Relaxed crystal structures

BaSrAlTaO6 (F-43m), relaxed in HSEsol:
{"group": "F-43m", "cell": {"a": 7.815}, "sites": [["Ba", "4c", 0.25, 0.25, 0.25], ["Sr", "4d", 0.75, 0.75, 0.75], ["Al", "4a", 0, 0, 0], ["Ta", "4b", 0.5, 0.5, 0.5], ["O", "24f", 0.2469, 0, 0]]}

Ba3SrHf4O12 (Im-3m), no spin, relaxed in r2SCAN:
{"group": "Im-3m", "cell": {"a": 8.322}, "sites": [["Sr", "2a", 0, 0, 0], ["Ba", "6b", 0, 0.5, 0.5], ["Hf", "8c", 0.25, 0.25, 0.25], ["O", "24h", 0, 0.2487, 0.2487]]}

Ba2LuTaO6 (I4/m), relaxed in r2SCAN:
{"group": "I4/m", "cell": {"a": 5.935, "c": 8.4}, "sites": [["Ba", "4d", 0, 0.5, 0.25], ["Lu", "2a", 0, 0, 0], ["Ta", "2b", 0, 0, 0.5], ["O", "4e", 0, 0, 0.2624], ["O", "8h", 0.2527, 0.2722, 0]]}

BaLaAlHfO6 (F-43m), relaxed in HSEsol:
{"group": "F-43m", "cell": {"a": 7.895}, "sites": [["Ba", "4c", 0.25, 0.25, 0.25], ["La", "4d", 0.75, 0.75, 0.75], ["Al", "4a", 0, 0, 0], ["Hf", "4b", 0.5, 0.5, 0.5], ["O", "24f", 0.2407, 0, 0]]}
